Relaxed surfaces of SbSiSe3 (R-3)

Miller indices refer to the conventional cell with roughly a = 6.6 Å, c = 19.6 Å. A slab's termination, or an adsorbate's site, needn't be the most stable one. Unless it was free, the lattice is the bulk crystal's, which may come from another functional.

A (0001) slab (4 Sb, 12 Se and 4 Si atoms), relaxed in r2SCAN+rVV10:
20
Lattice="6.7 0 0 -3.35 5.8024 0 0 0 24.7527" pbc="T T F"
Se -1.086 1.886 7.136
Se 2.26 3.919 7.136
Se -1.174 5.8 7.136
Si 0 0 7.844
Sb 3.35 1.934 8.976
Sb 0 3.868 8.962
Si 0 0 10.127
Se 4.516 0.002 10.814
Se 1.094 1.891 10.814
Se 4.44 3.91 10.814
Se -1.094 1.978 13.939
Se 2.184 3.866 13.939
Se -1.09 5.761 13.939
Si 0 3.868 14.626
Sb 0 0 15.791
Sb 3.35 1.934 15.777
Si 0 3.868 16.909
Se 1.086 1.983 17.617
Se -2.176 3.87 17.617
Se 1.09 5.752 17.617
